Relaxed surfaces of Ba6Bi3O (Cmc21)

Miller indices refer to the conventional cell with roughly a = 13.7 Å, b = 17.0 Å, c = 8.2 Å. A slab's termination, or an adsorbate's site, needn't be the most stable one. Unless it was free, the lattice is the bulk crystal's, which may come from another functional.

A (100) slab (24 Ba, 12 Bi and 4 O atoms, net moment 3.8 μB), relaxed in r2SCAN+rVV10 with the first 28 atoms held:
40
Lattice="8.0263 0 0 0 16.7319 0 0 0 31.9225" pbc="T T F"
Bi 2.304 2.063 12.583
Ba 4.563 4.809 12.583
O 7.102 5.256 12.583
Ba 0.035 7.567 12.583
Ba 4.048 9.165 12.583
O 3.089 11.476 12.583
Ba 0.549 11.923 12.583
Bi 6.317 14.669 12.583
Ba 0.148 4.068 14.555
Ba 4.161 12.664 14.555
Ba 4.548 0.274 14.656
Ba 0.535 16.458 14.656
Bi 2.691 6.609 14.992
Bi 6.704 10.123 14.992
Bi 6.704 1.757 16.93
Bi 2.691 14.975 16.93
Ba 0.535 8.092 17.266
Ba 4.548 8.64 17.266
Ba 4.161 4.298 17.368
Ba 0.148 12.433 17.368
Ba 4.048 0.799 19.339
O 3.089 3.11 19.339
Ba 0.549 3.557 19.339
Bi 6.317 6.303 19.339
Bi 2.304 10.429 19.339
Ba 4.563 13.175 19.339
O 7.102 13.622 19.339
Ba 0.035 15.933 19.339
Ba 5.445 7.198 8.504
Ba 1.432 9.534 8.504
Bi 2.58 6.797 10.194
Bi 6.594 9.935 10.194
Ba 0.319 4.116 10.628
Ba 4.332 12.616 10.628
Ba 4.332 4.25 21.294
Ba 0.319 12.482 21.294
Bi 6.594 1.569 21.729
Bi 2.58 15.163 21.729
Ba 1.432 1.168 23.418
Ba 5.445 15.564 23.418

A (310) slab (36 Ba, 18 Bi and 6 O atoms, net moment 5.2 μB), relaxed in r2SCAN+rVV10 with the first 42 atoms held:
60
Lattice="8.0263 0 0 0 25.9914 0 0 0 33.6854" pbc="T T F"
Ba 0.535 10.787 12.249
Ba 0.035 18.897 12.286
Ba 4.548 11.316 12.392
Ba 4.048 20.441 12.701
Ba 0.148 15.006 13.28
O 3.089 22.672 13.302
Ba 0.549 23.104 13.418
Ba 0.148 6.196 13.822
Bi 2.691 8.765 14.06
Bi 6.317 25.756 14.132
Bi 2.691 17.347 14.363
Bi 6.704 12.157 14.973
Bi 2.304 3.748 15.204
Bi 6.704 20.739 15.276
Ba 4.161 23.307 15.514
Ba 4.563 6.4 15.918
O 7.102 6.832 16.034
Ba 4.161 14.498 16.056
Ba 0.535 0.953 16.599
Ba 0.035 9.063 16.635
Ba 4.548 1.482 16.741
Ba 0.535 18.187 16.944
Ba 4.048 10.606 17.05
Ba 4.548 18.716 17.087
Ba 0.148 5.171 17.629
O 3.089 12.837 17.651
Ba 0.549 13.269 17.767
Ba 0.148 22.353 18.171
Bi 2.691 24.921 18.409
Bi 6.317 15.921 18.481
Bi 2.691 7.512 18.713
Bi 6.704 2.322 19.322
Bi 6.704 10.904 19.626
Bi 2.304 19.905 19.554
Ba 4.161 13.473 19.864
Ba 4.563 22.557 20.267
Ba 4.161 4.663 20.406
O 7.102 22.989 20.384
Ba 0.035 25.22 20.984
Ba 0.535 8.353 21.294
Ba 4.048 0.772 21.4
Ba 4.548 8.882 21.436
Ba 5.455 19.578 8.252
Ba 1.393 21.917 8.846
Ba 0.347 16.048 9.468
Bi 2.531 18.828 9.737
Bi 6.579 21.787 10.602
Bi 2.334 13.537 11.039
Ba 4.529 16.314 11.437
O 7.156 16.559 11.569
Ba 4.324 24.285 11.709
Ba 0.311 21.376 21.976
O 3.143 3.111 22.117
Ba 0.516 3.356 22.248
Bi 6.347 6.132 22.646
Bi 2.566 23.873 23.083
Bi 6.544 0.841 23.948
Ba 4.361 3.622 24.217
Ba 5.406 23.743 24.839
Ba 1.441 0.091 25.434
